Relaxed structures from a DFT study of these cases:
- N on O's site with added F near the interface of amorphous SiO2 on amorphous InGaZnO4 (model 2)
- N on O's site near the interface of amorphous SiO2 on amorphous InGaZnO4 (model 2)

They can include metastable forms and reference structures, such as a clean host or a free molecule. Learned potentials proposed many of the starting structures, and made any amorphous part.

A periodic cell (Ga20In20NO149Si35Zn20, charge +3), relaxed in r2SCAN:
245
Lattice="11 0 0 0 11 0 0 0 26.7144" pbc="T T T"
In 10.965 9.155 0.045
O 1.304 6.945 0.055
O 3.648 9.166 0.134
Zn 8.973 1.184 0.207
O 6.982 1.392 0.239
Zn 10.741 3.464 0.477
O 7.223 3.891 0.52
O 6.662 6.871 0.684
O 6.841 9.454 0.867
Zn 5.876 0.076 1.023
O 9.712 10.615 1.004
Zn 2.803 7.693 1.122
Ga 2.573 10.566 1.062
O 9.893 7.927 1.354
Zn 2.452 2.577 1.626
Zn 10.988 6.355 1.607
O 3.899 6.297 1.683
O 1.543 9.141 1.744
O 4.191 0.155 1.835
O 9.6 2.49 1.846
O 1.046 4.164 1.836
O 9.099 5.427 1.953
O 1.578 0.903 2.055
In 8.546 9.255 2.255
Zn 10.518 0.723 2.442
In 5.686 6.748 2.544
In 7.888 3.547 2.587
O 3.522 3.344 2.963
In 2.82 5.263 3.138
O 1.223 6.73 3.166
O 7.377 7.794 3.349
O 6.584 2.178 3.448
In 0.008 3.496 3.502
Ga 1.626 8.56 3.544
Ga 4.509 10.375 3.512
O 6.801 5.209 3.581
Ga 8.537 6.193 3.623
O 8.928 10.851 3.581
O 3.543 8.806 3.671
O 6.313 10.344 3.739
Zn 1.905 0.778 4.036
Zn 4.78 2.512 4.136
O 0.23 1.651 4.285
O 9.268 4.213 4.302
Ga 7.337 0.781 4.42
O 4.447 6.327 4.377
O 0.941 10.019 4.481
O 3.745 0.72 4.58
O 9.683 7.173 4.618
O 1.535 4.552 4.922
Zn 6.904 8.782 5.039
Zn 10.087 0.19 5.156
Ga 5.792 5.276 5.286
In 0.323 6.252 5.312
Ga 3.77 7.793 5.414
O 1.848 7.812 5.51
O 8.625 1.418 5.641
O 4.511 3.865 5.695
O 5.059 9.104 5.939
O 6.702 6.843 6.094
O 6.115 1.145 6.178
In 9.052 3.307 6.321
Ga 2.726 3.911 6.276
O 7.102 4.312 6.305
Ga 1.19 9.553 6.305
O 8.056 9.766 6.272
In 4.364 0.106 6.544
O 0.106 0.042 6.827
O 2.574 2.167 6.896
O 9.657 5.298 6.884
O 4.062 6.814 7.026
Zn 6.119 2.868 7.201
Ga 7.882 5.894 7.202
N 10.694 8.523 7.2
Zn 7.751 0.524 7.311
O 2.718 9.931 7.253
O 10.894 7.345 7.422
Ga 0.875 1.529 7.519
O 10.78 2.973 7.52
Zn 5.687 7.857 7.467
O 2.057 4.924 7.736
Ga 8.806 8.967 7.708
O 7.948 2.311 8.165
Zn 0.119 4.72 8.238
Ga 3.052 6.315 8.417
O 8.236 7.385 8.392
O 4.506 0.512 8.638
Zn 3.288 2.222 8.822
O 5.182 3.187 8.85
O 7.228 5.209 8.917
O 8.191 10.151 8.998
O 1.564 1.231 9.216
O 5.328 8.603 9.152
In 3.5 9.651 9.172
O 2.197 7.648 9.419
O 10.572 6.064 9.523
Ga 5.68 4.691 9.796
O 4.236 5.896 9.806
Ga 8.537 2.62 9.868
Ga 8.693 5.944 9.854
O 9.906 1.429 10.203
Ga 0.611 7.33 10.311
Zn 9.578 10.563 10.313
In 5.334 1.367 10.381
In 6.929 8.895 10.45
Ga 0.621 1.942 10.601
O 9.053 4.224 10.658
O 10.977 9.078 10.713
O 3.66 2.536 10.788
O 1.047 3.703 10.976
O 3.307 10.494 11.022
O 7.238 2.014 11.111
O 8.188 7.122 11.202
Ga 4.024 6.898 11.384
O 5.907 10.6 11.386
O 6.005 4.807 11.619
Ga 2.765 3.776 11.713
O 8.475 9.77 11.781
Zn 10.547 4.629 11.87
In 1.501 10.085 11.853
O 5.55 7.84 11.988
O 0.152 6.591 12.056
O 0.806 1.031 12.195
O 2.88 8.159 12.201
O 3.115 5.545 12.298
In 9.673 8.191 12.472
Zn 6.964 3.393 12.558
In 7.382 0.367 12.698
In 6.911 6.329 12.811
In 4.4 9.69 12.756
Zn 1.611 7.079 13.267
O 2.672 3.302 13.482
O 0.453 8.891 13.522
O 6.123 2.004 13.592
O 8.065 4.663 13.587
O 10.442 3.652 13.655
O 9.019 0.748 13.841
O 2.51 10.405 13.82
In 0.927 2.144 13.932
O 8.437 7.354 13.954
O 5.699 10.591 14.154
In 3.527 4.982 14.333
O 5.344 6.143 14.353
Si 9.205 4.124 14.637
Si 1.241 9.838 14.635
Si 5.598 1.087 14.836
O 0.209 0.046 15.007
O 2.207 6.506 15.073
Si 9.554 10.979 15.129
O 9.018 9.462 15.184
O 4.105 1.464 15.311
Si 8.269 8.062 15.419
O 8.481 2.97 15.486
O 4.112 8.166 15.582
O 9.809 5.154 15.748
Si 5.379 7.154 15.656
O 6.67 8.093 15.669
O 1.612 2.491 15.78
O 1.589 8.957 15.922
O 6.612 1.226 16.095
Si 2.624 7.733 16.109
Si 3.135 2.393 16.201
O 3.905 3.94 16.192
O 9.172 0.673 16.521
Si 8.05 1.832 16.545
O 8.906 7.337 16.687
O 5.197 6.147 16.909
Si 9.402 5.87 17.159
Si 4.71 4.704 17.459
O 3.151 1.938 17.725
O 2.69 7.41 17.663
O 5.954 3.817 17.886
O 8.222 5.067 17.906
O 8.069 2.409 18.04
O 10.591 6.109 18.213
O 0.721 0.782 18.416
Si 7.442 3.802 18.542
O 3.674 4.843 18.655
Si 1.985 1.763 18.828
Si 2.637 7.884 19.223
O 1.383 3.191 19.275
O 9.833 9.764 19.261
O 3.028 9.434 19.427
Si 10.839 0.026 19.567
Si 10.896 6.539 19.758
O 1.167 7.525 19.752
O 2.851 1.064 20.005
O 7.427 3.818 20.142
O 3.676 7.018 20.087
Si 3.829 5.422 20.174
O 9.934 1.117 20.378
O 9.727 7.417 20.465
Si 2.549 10.561 20.506
O 0.169 5.16 20.576
Si 9.297 8.972 20.619
O 0.954 10.429 20.593
Si 1.28 3.983 20.684
O 5.297 5.178 20.712
O 2.698 4.688 21.049
O 7.708 9.003 20.984
Si 6.55 4.43 21.358
Si 9.382 0.573 21.81
O 0.987 2.856 21.804
O 7.76 0.503 21.918
O 9.822 9.964 21.857
O 3.182 10.418 21.955
O 7.413 5.518 22.145
Si 7.24 9.97 22.227
O 5.974 3.252 22.296
O 5.65 9.815 22.307
O 10.011 1.519 22.962
Si 4.402 10.576 22.967
Si 0.44 2.253 23.179
O 4.886 1.074 23.31
O 9.646 4.962 23.368
Si 8.292 5.871 23.439
O 8.896 7.38 23.367
Si 5.353 2.578 23.596
O 7.823 9.678 23.73
O 1.362 1.184 24.007
O 3.994 3.314 24.166
O 0.48 3.46 24.258
O 0.957 6.004 24.34
O 3.877 9.904 24.337
Si 8.891 8.643 24.372
Si 10.787 4.888 24.475
O 6.468 2.699 24.786
O 7.497 5.58 24.791
O 10.309 9.209 24.835
O 3.177 7.362 24.965
Si 4.044 8.685 25.349
O 5.618 8.32 25.401
Si 2.068 6.293 25.473
Si 1.184 1.228 25.618
Si 3.483 3.448 25.68
O 8.208 8.092 25.789
O 2.795 4.885 25.917
O 10.205 4.924 26.025
O 10.758 1.779 26.176
O 2.374 2.304 26.224
O 1.509 10.768 26.243
Si 6.348 2.815 26.394
Si 6.765 8.229 26.507
O 4.742 3.086 26.684
In 8.273 5.682 26.666

A periodic cell (Ga20In20NO149Si35Zn20, charge +2, net moment 1 μB), relaxed in r2SCAN:
245
Lattice="11 0 0 0 11 0 0 0 26.7144" pbc="T T T"
In 8.379 5.782 0.008
O 3.571 9.082 0.126
Zn 9.017 1.199 0.202
O 6.985 1.467 0.216
Zn 10.779 3.541 0.514
O 7.242 3.959 0.509
O 6.71 6.917 0.706
Zn 5.868 0.146 0.949
O 6.793 9.488 0.87
Ga 2.562 10.52 1.041
O 9.732 10.585 0.959
Zn 2.672 7.57 1.147
O 9.739 7.867 1.219
O 3.943 6.259 1.648
Zn 2.456 2.547 1.657
O 4.198 0.129 1.796
O 9.611 2.473 1.839
O 1.471 9.174 1.751
O 1.096 4.073 1.903
O 9.077 5.362 2.011
O 1.601 0.871 2.078
Zn 10.72 6.597 2.212
In 8.507 9.264 2.21
Zn 10.562 0.71 2.391
In 7.871 3.483 2.544
In 5.695 6.729 2.54
O 1.47 6.823 2.929
O 3.55 3.311 2.994
In 2.835 5.229 3.11
O 7.426 7.729 3.393
O 6.586 2.13 3.461
Ga 1.683 8.589 3.546
Ga 4.544 10.383 3.475
O 8.954 10.835 3.543
In 10.994 3.535 3.564
O 6.752 5.139 3.595
Ga 8.465 6.058 3.71
O 3.576 8.83 3.697
O 6.344 10.305 3.746
Zn 1.923 0.778 4.058
Zn 4.795 2.493 4.175
O 9.991 6.931 4.217
O 0.261 1.673 4.317
O 9.179 4.125 4.334
Ga 7.371 0.744 4.42
O 4.454 6.312 4.382
O 0.961 10.009 4.512
O 3.779 0.699 4.59
O 1.478 4.643 4.93
Zn 6.932 8.761 5.041
Zn 10.136 0.158 5.115
Ga 5.772 5.229 5.305
Ga 3.785 7.766 5.414
O 1.857 7.768 5.482
O 8.659 1.348 5.651
O 4.484 3.859 5.721
In 0.275 6.324 5.685
O 5.108 9.047 5.944
O 6.731 6.764 6.085
O 6.171 1.057 6.198
Ga 2.675 3.95 6.242
In 9.048 3.257 6.33
O 7.107 4.248 6.341
Ga 1.157 9.489 6.335
O 8.174 9.628 6.255
In 4.413 0.02 6.53
O 0.102 0.006 6.836
O 2.526 2.226 6.902
O 9.696 5.373 6.869
O 4.07 6.817 7.046
Zn 6.183 2.755 7.243
O 2.733 9.877 7.236
Zn 7.852 0.391 7.31
Ga 7.859 5.826 7.254
N 10.796 8.359 7.254
Ga 0.86 1.507 7.51
O 10.763 2.966 7.53
Zn 5.735 7.823 7.461
O 1.973 5.043 7.666
Ga 8.944 8.801 7.685
O 7.999 2.227 8.16
O 0.656 7.89 8.162
Zn 0.115 4.659 8.325
Ga 3.096 6.289 8.449
O 8.15 7.323 8.427
O 4.503 0.496 8.619
Zn 3.3 2.192 8.786
O 5.23 3.092 8.872
O 7.274 5.07 8.939
O 8.276 10.043 8.94
O 5.327 8.611 9.113
O 1.571 1.202 9.195
In 3.51 9.664 9.165
O 10.508 5.977 9.559
Ga 5.702 4.6 9.826
O 4.293 5.781 9.776
O 2.443 7.475 9.811
Ga 8.549 2.561 9.874
Ga 8.661 5.854 9.924
Ga 0.555 7.38 10.134
O 9.928 1.384 10.194
Zn 9.602 10.517 10.281
In 5.312 1.337 10.401
In 6.928 8.85 10.412
Ga 0.64 1.905 10.594
O 9.026 4.142 10.744
O 10.988 9.084 10.737
O 3.631 2.519 10.764
O 1.041 3.686 10.925
O 3.301 10.46 11.028
O 7.246 1.95 11.099
O 8.148 7.08 11.211
Ga 3.839 6.968 11.255
O 5.897 10.561 11.378
O 6.032 4.719 11.637
Ga 2.76 3.793 11.673
O 8.465 9.735 11.751
Zn 10.579 4.645 11.858
O 5.471 7.799 11.891
In 1.51 10.047 11.902
O 0.123 6.604 12.023
O 0.815 1.016 12.194
O 3.073 5.565 12.246
O 2.871 8.201 12.384
Zn 7.07 3.358 12.548
In 9.658 8.155 12.456
In 7.381 0.327 12.675
In 6.829 6.316 12.785
In 4.407 9.653 12.775
Zn 1.537 7.081 13.274
O 2.664 3.324 13.449
O 6.14 1.99 13.56
O 8.067 4.681 13.607
O 0.398 8.906 13.56
O 10.451 3.652 13.655
O 8.986 0.746 13.848
In 0.94 2.135 13.919
O 8.357 7.381 13.934
O 2.464 10.456 13.868
O 5.69 10.588 14.159
In 3.497 5.017 14.288
O 5.311 6.167 14.358
Si 9.216 4.134 14.635
Si 1.199 9.855 14.661
Si 5.6 1.1 14.812
O 0.17 0.062 15.042
O 2.17 6.506 15.087
Si 9.518 10.985 15.142
O 8.977 9.471 15.199
O 4.107 1.494 15.28
Si 8.222 8.073 15.404
O 8.501 2.984 15.503
O 4.072 8.179 15.596
O 9.826 5.167 15.744
Si 5.345 7.175 15.663
O 6.628 8.123 15.683
O 1.618 2.514 15.763
O 1.548 8.961 15.943
O 6.593 1.261 16.086
Si 2.585 7.737 16.115
Si 3.142 2.417 16.178
O 3.904 3.966 16.17
O 9.133 0.675 16.538
Si 8.032 1.852 16.55
O 8.867 7.335 16.663
O 5.184 6.17 16.918
Si 9.393 5.885 17.144
Si 4.694 4.723 17.448
O 3.157 1.952 17.702
O 2.662 7.425 17.674
O 5.939 3.847 17.9
O 8.224 5.072 17.898
O 8.038 2.424 18.049
O 10.578 6.146 18.2
O 0.731 0.783 18.395
Si 7.43 3.826 18.55
O 3.65 4.858 18.639
Si 1.992 1.77 18.806
Si 2.615 7.899 19.233
O 9.837 9.772 19.24
O 1.38 3.195 19.253
Si 10.839 0.037 19.547
O 3.022 9.443 19.454
Si 10.877 6.556 19.751
O 1.143 7.55 19.765
O 2.857 1.074 19.987
O 3.651 7.025 20.09
O 7.432 3.868 20.153
Si 3.813 5.431 20.16
O 9.931 1.133 20.344
O 0.161 5.167 20.55
O 9.698 7.43 20.451
Si 2.542 10.584 20.519
Si 9.277 8.99 20.597
O 0.946 10.457 20.59
Si 1.27 3.985 20.663
O 5.289 5.199 20.682
O 7.683 9.044 20.945
O 2.688 4.686 21.035
Si 6.528 4.458 21.365
Si 9.376 0.595 21.778
O 0.978 2.85 21.774
O 9.803 9.983 21.828
O 7.753 0.545 21.862
O 3.151 10.465 21.983
O 7.348 5.537 22.205
Si 7.214 10.021 22.184
O 5.927 3.267 22.268
O 5.622 9.889 22.268
O 10.012 1.522 22.937
Si 4.385 10.624 22.985
Si 0.439 2.263 23.163
O 4.856 1.125 23.334
O 8.848 7.427 23.347
O 9.616 4.999 23.355
Si 8.268 5.91 23.472
Si 5.321 2.634 23.598
O 7.797 9.738 23.683
O 1.367 1.217 24.006
O 3.974 3.389 24.163
O 0.46 3.483 24.215
O 0.945 6.019 24.229
Si 8.86 8.703 24.341
Si 10.777 4.912 24.445
O 3.902 9.952 24.367
O 6.455 2.774 24.766
O 3.212 7.377 24.788
O 10.284 9.256 24.791
O 7.537 5.644 24.862
Si 2.051 6.389 25.347
Si 4.018 8.681 25.336
O 5.592 8.322 25.409
Si 1.203 1.274 25.624
Si 3.464 3.543 25.682
O 8.171 8.192 25.756
O 2.744 4.975 25.884
O 10.233 4.941 26
O 10.785 1.838 26.188
O 2.386 2.366 26.221
O 1.527 10.809 26.228
Si 6.353 2.905 26.376
Si 6.746 8.259 26.504
O 1.287 7.163 26.553
O 4.746 3.195 26.668
In 10.991 9.071 26.701

A periodic cell (Ga20In20NO149Si35Zn20, charge +4, net moment 1 μB), relaxed in r2SCAN:
245
Lattice="11 0 0 0 11 0 0 0 26.7144" pbc="T T T"
O 4.694 3.087 0.01
In 10.852 9.082 0.035
O 1.173 6.931 0.093
O 6.878 1.299 0.15
O 3.53 9.145 0.155
O 7.254 3.765 0.58
Zn 10.754 3.459 0.655
O 6.622 6.79 0.667
O 6.659 9.395 0.798
O 9.507 10.596 0.794
Zn 5.689 0.018 0.895
Zn 2.683 7.675 1.159
Ga 2.456 10.512 1.168
O 9.775 7.994 1.454
Zn 10.873 6.406 1.648
Zn 2.52 2.439 1.724
O 3.793 6.276 1.671
O 1.42 9.111 1.841
O 4.078 0.131 1.873
O 9.083 5.437 1.934
O 1.134 3.959 1.996
O 9.768 2.497 2.115
Zn 10.406 0.631 2.185
In 8.345 9.373 2.164
O 1.423 0.862 2.318
In 5.607 6.675 2.489
In 8.059 3.588 2.714
O 3.635 3.312 2.954
In 2.744 5.176 3.101
O 1.139 6.663 3.151
O 7.234 7.881 3.25
Ga 8.469 6.447 3.432
O 8.98 10.918 3.448
O 6.69 2.273 3.543
O 6.898 5.263 3.553
Ga 1.47 8.461 3.626
Ga 4.521 10.343 3.559
In 0.241 3.103 3.717
O 6.352 10.405 3.678
O 3.392 8.851 3.781
Zn 4.846 2.523 4.167
Zn 1.885 0.583 4.262
O 4.484 6.328 4.334
O 9.636 4.19 4.415
Ga 7.375 0.826 4.459
O 9.641 7.254 4.511
O 3.789 0.699 4.607
O 0.78 9.877 4.709
O 1.642 4.534 4.932
Zn 6.946 8.797 5.023
Zn 9.994 10.871 5.144
O 0.562 1.639 5.16
Ga 5.891 5.314 5.241
In 0.04 5.966 5.189
Ga 3.792 7.762 5.382
O 1.764 7.59 5.567
O 8.752 1.35 5.655
O 4.66 3.917 5.693
O 5.108 9.125 5.873
O 8.399 9.691 6.026
O 6.747 6.871 6.055
O 6.221 1.117 6.188
O 7.232 4.333 6.236
Ga 2.882 4.029 6.273
In 9.14 3.299 6.354
Ga 1.286 9.176 6.402
In 4.416 0.131 6.564
O 2.789 2.26 6.829
O 9.75 5.434 6.863
O 4.101 6.841 6.992
O 0.064 0.07 7.13
Ga 1.011 1.786 7.229
Zn 6.194 2.925 7.17
Ga 7.94 5.91 7.158
O 2.721 9.924 7.215
Zn 7.822 0.574 7.365
Zn 5.726 7.866 7.443
O 10.829 3.11 7.566
Ga 8.845 8.918 7.592
O 10.843 8.996 7.718
O 2.173 4.931 7.777
O 8.017 2.4 8.133
N 10.907 10.331 8.217
Zn 0.219 4.842 8.263
O 8.218 7.426 8.319
Ga 3.12 6.362 8.425
O 4.52 0.537 8.617
Zn 3.335 2.324 8.802
O 5.247 3.234 8.81
O 8.166 10.184 8.801
O 7.296 5.239 8.874
O 1.59 1.425 9.023
O 5.362 8.664 9.092
In 3.517 9.679 9.172
O 10.576 6.299 9.326
O 2.244 7.726 9.348
Ga 5.742 4.731 9.772
O 4.323 5.97 9.786
Ga 8.755 6.007 9.819
Ga 8.576 2.706 9.862
Zn 9.634 10.6 10.128
O 9.913 1.489 10.171
Ga 0.643 7.436 10.24
In 5.348 1.411 10.367
In 6.943 8.939 10.41
Ga 0.646 2.018 10.46
O 9.168 4.312 10.585
O 3.717 2.624 10.754
O 0.015 9.132 10.752
O 1.074 3.783 10.889
O 3.321 10.564 10.995
O 7.256 2.093 11.075
O 8.215 7.179 11.149
O 5.928 10.645 11.342
Ga 4.088 6.92 11.398
O 6.059 4.863 11.587
O 8.511 9.84 11.633
Ga 2.766 3.821 11.68
In 1.516 10.168 11.848
Zn 10.605 4.673 11.877
O 0.188 6.631 11.968
O 5.604 7.889 11.962
O 0.864 1.131 12.084
O 2.93 8.201 12.161
O 3.145 5.58 12.272
In 9.706 8.263 12.409
In 7.423 0.408 12.633
Zn 6.935 3.433 12.574
In 4.418 9.729 12.726
In 6.956 6.378 12.793
Zn 1.632 7.126 13.214
O 2.663 3.344 13.443
O 6.129 2.003 13.55
O 0.481 8.905 13.512
O 10.45 3.683 13.627
O 8.077 4.698 13.566
O 9.047 0.729 13.796
O 2.518 10.45 13.789
In 0.932 2.162 13.874
O 8.49 7.403 13.904
O 5.72 10.597 14.117
In 3.52 5.008 14.319
O 5.349 6.16 14.312
Si 9.208 4.136 14.615
Si 1.262 9.861 14.618
Si 5.608 1.089 14.804
O 0.226 0.069 14.969
O 2.217 6.55 15.038
Si 9.573 10.989 15.107
O 9.044 9.474 15.195
O 4.117 1.47 15.285
O 8.465 2.965 15.421
Si 8.304 8.066 15.394
Si 5.395 7.151 15.633
O 6.702 8.069 15.629
O 4.139 8.178 15.588
O 1.61 2.482 15.726
O 9.801 5.128 15.76
O 1.63 9.001 15.911
O 6.623 1.224 16.061
Si 2.642 7.757 16.098
Si 3.126 2.386 16.17
O 3.889 3.938 16.164
O 9.192 0.701 16.488
Si 8.054 1.843 16.507
O 8.929 7.327 16.661
O 5.195 6.132 16.875
Si 9.382 5.856 17.162
Si 4.691 4.697 17.434
O 3.111 1.933 17.695
O 2.675 7.421 17.653
O 5.925 3.799 17.872
O 8.178 5.08 17.908
O 8.072 2.426 17.998
O 10.559 6.068 18.234
O 0.692 0.756 18.413
Si 7.414 3.794 18.526
O 3.645 4.838 18.624
Si 1.96 1.741 18.81
Si 2.609 7.866 19.222
O 1.343 3.156 19.287
O 9.809 9.742 19.272
O 3.005 9.411 19.46
Si 10.814 0.007 19.57
O 1.138 7.5 19.746
Si 10.873 6.507 19.772
O 2.837 1.044 19.981
O 7.381 3.761 20.132
O 3.642 6.99 20.084
Si 3.799 5.395 20.15
O 9.903 1.092 20.389
O 9.702 7.39 20.48
Si 2.524 10.555 20.514
O 0.154 5.134 20.606
Si 9.268 8.944 20.62
O 0.928 10.429 20.609
Si 1.26 3.947 20.694
O 5.27 5.151 20.681
O 2.686 4.643 21.037
O 7.673 8.984 20.984
Si 6.497 4.376 21.339
Si 9.356 0.538 21.815
O 0.983 2.82 21.834
O 7.734 0.481 21.941
O 9.787 9.929 21.869
O 3.141 10.455 21.98
O 7.373 5.447 22.141
Si 7.197 9.95 22.221
O 5.881 3.228 22.3
O 5.606 9.816 22.322
O 9.993 1.469 22.983
Si 4.36 10.57 22.996
Si 0.425 2.202 23.195
O 4.854 1.052 23.402
O 9.552 4.857 23.448
Si 8.222 5.805 23.444
O 8.845 7.306 23.371
Si 5.286 2.579 23.624
O 7.772 9.63 23.729
O 1.307 1.131 24.083
O 3.917 3.291 24.218
O 0.457 3.401 24.289
O 0.836 5.957 24.393
Si 8.831 8.581 24.355
O 3.821 9.875 24.359
Si 10.713 4.796 24.53
O 6.413 2.752 24.805
O 7.393 5.559 24.791
O 10.256 9.14 24.819
O 3.027 7.349 24.996
O 5.486 8.197 25.402
Si 3.933 8.647 25.366
Si 1.951 6.26 25.511
Si 1.104 1.233 25.684
Si 3.413 3.433 25.733
O 8.134 8.061 25.781
O 2.693 4.86 25.968
O 10.152 4.812 26.092
O 10.664 1.795 26.238
O 2.319 2.268 26.309
Si 6.294 2.789 26.417
O 1.373 10.79 26.393
Zn 8.83 1.073 26.546
Si 6.672 8.14 26.464
In 8.199 5.562 26.639

A periodic cell (Ga20In20NO149Si35Zn20, charge +4, net moment 1 μB), relaxed in r2SCAN:
245
Lattice="11 0 0 0 11 0 0 0 26.7144" pbc="T T T"
O 4.729 3.091 0.008
In 10.887 9.085 0.022
O 6.916 1.301 0.137
O 1.203 6.939 0.096
O 3.57 9.153 0.149
O 7.294 3.764 0.555
O 6.627 6.785 0.64
Zn 10.78 3.468 0.685
O 6.706 9.396 0.79
O 9.543 10.597 0.803
Zn 5.736 0.016 0.89
Zn 2.729 7.674 1.143
Ga 2.498 10.518 1.168
O 9.809 7.992 1.423
Zn 2.551 2.446 1.741
O 3.807 6.26 1.667
Zn 10.9 6.423 1.675
O 1.48 9.11 1.845
O 4.119 0.147 1.862
O 9.111 5.431 1.935
O 1.157 3.947 2.032
Zn 10.454 0.622 2.194
O 9.806 2.491 2.155
In 8.39 9.361 2.174
O 1.465 0.866 2.337
In 5.63 6.65 2.468
In 8.069 3.57 2.678
O 3.668 3.309 2.976
In 2.765 5.17 3.117
O 1.174 6.673 3.174
O 7.261 7.855 3.211
O 6.723 2.249 3.522
O 6.914 5.222 3.525
Ga 8.477 6.412 3.453
Ga 4.582 10.358 3.537
O 9.057 10.894 3.471
Ga 1.572 8.464 3.618
O 6.409 10.406 3.658
In 0.252 3.094 3.763
O 3.499 8.84 3.776
Zn 4.889 2.516 4.186
Zn 1.965 0.606 4.271
O 4.503 6.281 4.312
Ga 7.444 0.816 4.45
O 9.679 4.239 4.435
O 9.66 7.277 4.48
O 3.864 0.698 4.621
O 0.907 9.89 4.703
O 1.636 4.527 4.94
Zn 7 8.744 4.997
O 0.58 1.574 5.204
Ga 5.912 5.284 5.225
In 0.046 5.987 5.183
Zn 10.054 10.92 5.177
Ga 3.923 7.727 5.38
O 8.799 1.432 5.625
O 1.903 7.579 5.568
O 4.655 3.905 5.722
O 6.788 6.842 5.922
O 5.213 9.09 5.898
O 8.313 9.806 6.009
O 6.282 1.192 6.171
Ga 2.863 4.036 6.299
O 7.228 4.354 6.273
Ga 1.563 9.2 6.335
In 9.131 3.369 6.369
In 4.594 0.096 6.559
O 2.715 2.29 6.874
O 9.73 5.501 6.88
O 4.203 6.822 7.014
Ga 0.936 1.702 7.226
Zn 6.172 2.969 7.192
Ga 7.924 5.989 7.167
O 2.922 10.004 7.174
O 10.678 10.951 7.267
Zn 7.886 0.687 7.355
Zn 5.802 7.88 7.513
O 10.827 3.102 7.571
Ga 8.6 9.091 7.639
N 0.239 9.773 7.573
O 2.135 5.015 7.748
O 10.425 8.838 8.022
O 8.027 2.471 8.154
Zn 0.206 4.861 8.248
O 7.781 7.617 8.235
Ga 3.116 6.425 8.401
O 4.568 0.586 8.621
Zn 3.294 2.245 8.776
O 5.264 3.259 8.849
O 7.33 5.264 8.891
O 8.028 10.341 8.894
O 1.537 1.254 8.991
O 5.227 8.653 9.174
In 3.479 9.774 9.187
O 10.44 6.272 9.336
O 2.136 7.77 9.252
Ga 5.734 4.774 9.767
O 4.284 5.983 9.789
Ga 8.58 2.652 9.888
Ga 8.716 5.872 9.965
O 9.919 1.433 10.14
Ga 0.531 7.484 10.141
Zn 9.513 10.585 10.22
In 5.36 1.46 10.369
Ga 0.652 1.966 10.43
In 6.853 8.935 10.427
O 3.642 2.587 10.705
O 9.14 4.222 10.709
O 10.941 9.176 10.734
O 1.056 3.751 10.83
O 3.256 10.615 11.016
O 7.267 2.059 11.105
O 8.178 7.152 11.168
Ga 4.064 6.949 11.384
O 5.863 10.666 11.367
Ga 2.749 3.829 11.634
O 6.067 4.859 11.58
O 8.422 9.788 11.689
In 1.462 10.158 11.846
Zn 10.651 4.659 11.894
O 0.165 6.645 11.913
O 5.573 7.891 12.004
O 0.824 1.127 12.084
O 2.895 8.223 12.124
O 3.122 5.589 12.251
In 9.669 8.233 12.419
Zn 6.97 3.429 12.569
In 7.359 0.382 12.675
In 4.368 9.763 12.731
In 6.917 6.374 12.827
Zn 1.613 7.122 13.165
O 2.639 3.347 13.399
O 0.45 8.902 13.499
O 6.096 2.032 13.555
O 10.455 3.701 13.64
O 8.061 4.699 13.589
O 9.012 0.725 13.795
O 2.482 10.448 13.794
In 0.923 2.158 13.865
O 8.472 7.378 13.926
O 5.681 10.623 14.135
In 3.487 5.002 14.3
O 5.317 6.147 14.329
Si 9.207 4.147 14.626
Si 1.226 9.855 14.616
Si 5.578 1.123 14.811
O 0.194 0.067 14.967
O 2.185 6.551 15.004
Si 9.541 10.985 15.104
O 9.019 9.467 15.183
O 4.083 1.497 15.284
O 8.487 2.96 15.43
Si 8.277 8.062 15.404
Si 5.364 7.153 15.639
O 6.672 8.072 15.622
O 4.104 8.175 15.58
O 1.588 2.517 15.714
O 9.79 5.147 15.768
O 1.588 8.988 15.905
O 6.597 1.259 16.063
Si 2.605 7.746 16.08
Si 3.097 2.412 16.173
O 3.86 3.962 16.166
O 9.155 0.682 16.491
Si 8.041 1.848 16.51
O 8.898 7.337 16.68
O 5.177 6.149 16.893
Si 9.366 5.866 17.172
Si 4.679 4.707 17.435
O 2.641 7.401 17.634
O 3.087 1.951 17.694
O 5.918 3.801 17.846
O 8.165 5.084 17.913
O 8.065 2.429 18.002
O 10.546 6.075 18.241
O 0.679 0.774 18.419
Si 7.398 3.796 18.521
O 3.652 4.829 18.642
Si 1.949 1.753 18.819
Si 2.596 7.866 19.2
O 1.343 3.168 19.303
O 9.804 9.753 19.276
O 2.988 9.415 19.421
Si 10.809 0.017 19.576
O 1.132 7.503 19.746
Si 10.866 6.512 19.778
O 2.836 1.044 19.974
O 7.353 3.762 20.123
O 3.64 7.004 20.062
Si 3.802 5.411 20.16
O 9.906 1.101 20.405
O 9.699 7.398 20.484
Si 2.525 10.55 20.494
O 0.149 5.141 20.615
Si 9.269 8.952 20.625
O 0.929 10.43 20.603
Si 1.261 3.961 20.709
O 5.271 5.188 20.709
O 2.684 4.667 21.049
O 7.676 8.996 20.99
Si 6.493 4.385 21.343
Si 9.367 0.542 21.832
O 0.994 2.829 21.847
O 9.796 9.933 21.875
O 7.745 0.487 21.965
O 3.155 10.431 21.952
O 7.403 5.429 22.141
Si 7.207 9.954 22.234
O 5.869 3.233 22.292
O 5.618 9.817 22.333
O 10.012 1.468 23
Si 4.359 10.566 22.984
Si 0.445 2.203 23.209
O 4.837 1.056 23.381
Si 8.252 5.796 23.443
O 8.867 7.302 23.363
O 9.588 4.857 23.454
Si 5.285 2.576 23.616
O 7.789 9.623 23.736
O 1.328 1.131 24.095
O 3.926 3.294 24.223
O 0.485 3.398 24.306
Si 8.855 8.574 24.35
O 3.814 9.873 24.345
O 0.869 5.956 24.399
Si 10.744 4.796 24.543
O 6.425 2.737 24.786
O 7.426 5.546 24.789
O 10.278 9.143 24.81
O 3.066 7.342 25.004
O 5.521 8.227 25.383
Si 3.961 8.653 25.357
Si 1.981 6.26 25.519
Si 1.131 1.241 25.698
Si 3.439 3.435 25.743
O 8.163 8.045 25.775
O 2.717 4.859 25.983
O 10.185 4.812 26.104
O 10.694 1.803 26.26
O 2.349 2.268 26.323
Si 6.326 2.788 26.399
O 1.399 10.794 26.403
Zn 8.863 1.065 26.543
Si 6.7 8.144 26.455
In 8.236 5.58 26.638
